Relaxed point defects in ZnZrN2 (Pna21)

Each is one defect in a periodic cell, named by the atoms that it adds and removes. Nearby atoms may have rearranged, and its site needn't be the most stable one. Unless it was free, the lattice is the bulk crystal's, which may come from another functional.

Zr in place of one Zn atom (N80Zn39Zr41, charge +2), loosely relaxed in r2SCAN:
160
Lattice="0 13.6804 0 6.0404 6.8402 -10.494 -12.0808 6.8402 -5.247" pbc="T T T"
N -5.584 14.551 -13.896
N -5.567 17.925 -13.75
N -2.532 12.869 -13.748
N -2.606 16.208 -13.735
N -2.533 19.668 -13.685
N -5.598 21.363 -13.716
N -2.584 23.093 -13.711
N -5.539 24.766 -13.728
Zn -6.564 12.793 -13.18
Zr -6.624 16.249 -13.157
Zr -3.602 21.383 -13.153
Zr -6.62 23.063 -13.159
Zn -3.516 11.128 -13.147
Zn -0.517 12.824 -13.128
Zr -3.595 14.526 -13.12
Zr -0.598 16.216 -13.148
Zn -3.533 17.942 -13.148
Zn -0.514 19.645 -13.122
Zn -6.538 19.66 -13.135
Zr -0.59 23.076 -13.144
N -6.455 12.848 -11.156
N -0.495 9.427 -11.054
N -3.449 11.125 -11.103
N 2.571 11.133 -11.077
N -0.457 12.838 -11.076
N -0.513 16.24 -11.06
N -6.525 16.252 -11.09
N -3.453 17.924 -11.106
N 2.521 17.896 -11.079
N -6.446 19.64 -11.099
N -0.44 19.64 -11.072
N 2.516 21.33 -11.065
N -3.506 21.351 -11.068
N -6.512 23.106 -11.078
N -3.511 14.501 -11.045
N 2.494 14.498 -11.046
Zr -5.442 11.138 -10.552
Zr -8.445 19.592 -10.561
Zr 3.527 19.594 -10.551
Zn -2.517 9.404 -10.515
Zn 3.449 9.411 -10.53
Zr 0.569 11.133 -10.521
Zr -8.444 12.834 -10.538
Zr -2.433 12.807 -10.474
Zr 3.58 12.832 -10.475
Zn -5.53 14.533 -10.497
Zn 0.491 14.538 -10.464
Zn -8.551 16.212 -10.513
Zn -2.506 16.232 -10.479
Zn 3.498 16.203 -10.494
Zr -5.432 17.941 -10.515
Zr 0.54 17.926 -10.474
Zr -2.441 19.64 -10.539
Zn -5.521 21.367 -10.523
Zn 0.477 21.367 -10.514
Zn -8.512 23.117 -10.53
N 3.511 5.997 -8.477
N 0.448 7.689 -8.468
N -2.578 9.41 -8.469
N 3.483 9.418 -8.49
N -8.583 9.458 -8.485
N -5.531 11.111 -8.464
N -8.542 12.864 -8.45
N -5.594 14.53 -8.469
N -8.61 16.237 -8.474
N -8.522 19.645 -8.473
N -2.528 19.677 -8.45
N -5.598 21.372 -8.481
N 0.489 11.097 -8.426
N -2.516 12.848 -8.385
N 3.5 12.865 -8.369
N 0.443 14.539 -8.401
N -2.562 16.237 -8.432
N 3.454 16.225 -8.44
N -5.531 17.913 -8.433
N 0.479 17.899 -8.366
Zr -9.568 21.391 -8.102
Zr -3.603 7.703 -7.921
Zr 2.439 7.708 -7.929
Zr -6.594 9.408 -7.919
Zr -0.588 9.389 -7.902
Zn -9.547 11.15 -7.913
Zn -3.532 11.108 -7.881
Zn 2.498 11.11 -7.887
Zn -6.535 12.823 -7.883
Zn -0.497 12.816 -7.851
Zr -9.641 14.547 -7.903
Zr -3.609 14.546 -7.874
Zr -6.622 16.223 -7.89
Zn -9.551 17.941 -7.902
Zn 2.519 17.945 -7.884
Zn -3.519 17.954 -7.884
Zn -6.506 19.651 -7.91
Zn -0.519 19.668 -7.896
Zr 2.425 14.555 -7.808
Zr -0.596 16.215 -7.796
N -9.552 7.673 -5.95
N -0.451 6.021 -5.857
N -9.53 11.12 -5.86
N -6.477 19.663 -5.861
N 2.613 4.294 -5.848
N -3.533 7.669 -5.831
N 2.527 7.665 -5.846
N -6.553 9.424 -5.826
N -0.51 9.433 -5.808
N -3.477 11.092 -5.838
N 2.58 11.069 -5.848
N -6.487 12.824 -5.841
N -0.437 12.83 -5.786
N -9.559 14.51 -5.811
N -3.531 14.498 -5.781
N -6.534 16.26 -5.802
N -9.493 17.938 -5.848
N -3.466 17.951 -5.843
N 2.521 14.503 -5.674
N -0.497 16.273 -5.663
Zr -11.59 7.701 -5.5
Zr 0.61 4.349 -5.31
Zr -2.445 5.978 -5.29
Zn -5.538 7.7 -5.269
Zn 0.508 7.711 -5.278
Zn -8.536 9.444 -5.277
Zn -2.533 9.383 -5.267
Zr -5.469 11.119 -5.273
Zr 0.59 11.11 -5.272
Zr -11.522 11.18 -5.338
Zr -8.478 12.813 -5.278
Zr -2.453 12.786 -5.281
Zn -11.571 14.536 -5.263
Zn -8.539 16.223 -5.257
Zn -2.576 16.239 -5.258
Zr -11.488 17.891 -5.308
Zr -5.455 17.962 -5.274
Zr -8.458 19.641 -5.337
Zn -5.553 14.529 -5.246
Zn 0.485 14.521 -5.218
N -5.56 4.262 -3.184
N 0.517 4.328 -3.225
N -2.534 6.006 -3.201
N -5.614 7.686 -3.224
N 0.449 7.698 -3.234
N -2.597 9.387 -3.217
N -5.567 11.075 -3.19
N 0.505 11.076 -3.172
N -2.547 12.814 -3.181
N -5.616 14.518 -3.201
N -2.631 16.26 -3.209
N 0.438 14.534 -3.033
Zr -0.611 2.636 -2.837
Zn -0.528 6.022 -2.656
Zr -0.601 9.372 -2.674
Zn -0.547 12.759 -2.721
Zr -3.621 14.531 -2.667
Zn -3.552 4.303 -2.634
Zr -3.623 7.691 -2.647
Zn -3.562 11.076 -2.641
N -0.535 2.619 -0.695
N -0.477 6.021 -0.604
N -0.52 9.396 -0.574
N -0.485 12.764 -0.616

Zn in place of one Zr atom (N80Zn41Zr39, charge -2), loosely relaxed in r2SCAN:
160
Lattice="0 13.6804 0 6.0404 6.8402 -10.494 -12.0808 6.8402 -5.247" pbc="T T T"
N -2.506 12.831 -13.711
N -5.555 14.504 -13.721
N -2.555 16.242 -13.71
N -2.526 19.688 -13.683
N -5.599 21.393 -13.716
N -2.565 23.09 -13.732
N -5.535 24.774 -13.702
N -5.528 17.964 -13.54
Zr -6.597 16.262 -13.296
Zn -3.519 11.116 -13.157
Zn -6.535 12.829 -13.152
Zn -0.497 12.81 -13.156
Zr -3.582 14.538 -13.169
Zr -0.57 16.221 -13.171
Zn -3.547 17.956 -13.174
Zn -6.524 19.66 -13.156
Zn -0.513 19.669 -13.165
Zr -3.606 21.39 -13.177
Zr -6.624 23.081 -13.166
Zr -0.574 23.069 -13.167
N -6.557 16.237 -11.152
N -0.498 9.427 -11.077
N -3.467 11.112 -11.105
N 2.566 11.091 -11.107
N -6.497 12.82 -11.101
N -0.44 12.824 -11.109
N -3.516 14.495 -11.07
N 2.55 14.492 -11.07
N -0.485 16.258 -11.076
N -3.443 17.944 -11.092
N 2.591 17.947 -11.11
N -6.504 19.698 -11.078
N -0.442 19.673 -11.112
N 2.517 21.346 -11.089
N -3.527 21.363 -11.082
N -6.548 23.119 -11.072
Zr -5.476 17.952 -10.664
Zn -5.558 14.547 -10.554
Zn -8.543 16.237 -10.557
Zr 0.591 17.972 -10.568
Zr -2.444 19.652 -10.564
Zr 3.613 19.656 -10.556
Zn -2.519 9.403 -10.533
Zn 3.542 9.4 -10.524
Zr -5.465 11.132 -10.535
Zr 0.592 11.126 -10.536
Zr -8.494 12.809 -10.533
Zr -2.433 12.804 -10.536
Zr 3.652 12.771 -10.522
Zn 0.533 14.525 -10.54
Zn -2.52 16.234 -10.545
Zn 3.535 16.226 -10.533
Zr -8.492 19.667 -10.549
Zn -5.547 21.389 -10.526
Zn 0.508 21.376 -10.534
Zn -8.57 23.095 -10.513
N 3.529 6.011 -8.469
N 0.442 7.696 -8.488
N -8.628 9.423 -8.469
N -2.58 9.412 -8.482
N 3.426 9.425 -8.47
N -5.605 14.522 -8.491
N 0.446 14.517 -8.497
N -8.621 16.247 -8.495
N -2.589 16.238 -8.496
N 3.462 16.254 -8.488
N -5.551 17.924 -8.535
N 0.502 17.941 -8.483
N -8.57 19.697 -8.454
N -2.529 19.684 -8.47
N -5.602 21.381 -8.475
N -5.552 11.095 -8.444
N 0.488 11.096 -8.444
N -8.583 12.843 -8.448
N -2.525 12.842 -8.444
N 3.521 12.855 -8.417
Zr -6.622 16.238 -7.953
Zr -0.584 16.228 -7.975
Zr -3.605 7.704 -7.931
Zr 2.445 7.713 -7.924
Zr -6.638 9.395 -7.904
Zr -0.585 9.391 -7.918
Zn -3.536 11.114 -7.896
Zn 2.519 11.131 -7.892
Zn -6.571 12.823 -7.891
Zn -0.5 12.826 -7.892
Zr -9.652 14.55 -7.91
Zr -3.613 14.546 -7.924
Zr 2.438 14.552 -7.921
Zn -9.558 17.959 -7.912
Zn -3.545 17.952 -7.937
Zn 2.523 17.967 -7.916
Zn -6.534 19.648 -7.937
Zn -0.507 19.663 -7.922
Zr -9.651 21.401 -7.909
Zn -9.64 11.118 -7.822
N 2.572 4.274 -5.875
N -0.448 5.992 -5.88
N -6.533 16.266 -5.857
N -0.509 16.256 -5.904
N -9.494 17.946 -5.864
N -3.461 17.942 -5.878
N -6.468 19.66 -5.877
N -9.544 7.663 -5.827
N -3.515 7.669 -5.843
N 2.511 7.669 -5.834
N -6.547 9.425 -5.817
N -0.503 9.428 -5.83
N -9.579 11.103 -5.817
N -3.472 11.111 -5.85
N 2.567 11.114 -5.844
N -6.526 12.813 -5.848
N -0.443 12.842 -5.845
N -9.579 14.52 -5.826
N -3.524 14.514 -5.83
N 2.504 14.531 -5.827
Zr 0.566 4.274 -5.329
Zr -2.436 5.964 -5.303
Zn -11.575 7.738 -5.279
Zn -5.537 7.698 -5.283
Zn 0.497 7.692 -5.272
Zn -8.632 9.444 -5.271
Zn -2.524 9.394 -5.278
Zr -5.478 11.131 -5.293
Zr 0.577 11.132 -5.292
Zr -8.558 12.765 -5.297
Zr -2.443 12.815 -5.298
Zn -11.606 14.474 -5.284
Zn -5.563 14.521 -5.292
Zn 0.481 14.573 -5.252
Zn -8.555 16.223 -5.292
Zn -2.49 16.241 -5.268
Zr -11.491 17.966 -5.3
Zr -5.45 17.958 -5.306
Zr -8.467 19.647 -5.309
Zn -11.511 11.146 -5.178
N 0.491 4.272 -3.277
N -5.534 4.244 -3.217
N -2.516 5.997 -3.222
N -5.581 7.675 -3.233
N 0.436 7.694 -3.233
N -2.577 9.399 -3.233
N -5.54 11.095 -3.199
N 0.494 11.103 -3.204
N -2.516 12.849 -3.209
N -5.583 14.536 -3.24
N 0.428 14.587 -3.204
N -2.53 16.257 -3.219
Zn -3.505 4.272 -2.651
Zr -3.585 7.686 -2.658
Zr -0.58 9.392 -2.669
Zn -3.514 11.116 -2.663
Zn -0.49 12.855 -2.652
Zr -3.58 14.565 -2.681
Zn -0.465 5.952 -2.577
Zr -0.551 2.625 -2.52
N -0.45 5.956 -0.575
N -0.49 9.428 -0.584
N -0.431 12.826 -0.608
N -0.51 2.591 -0.468
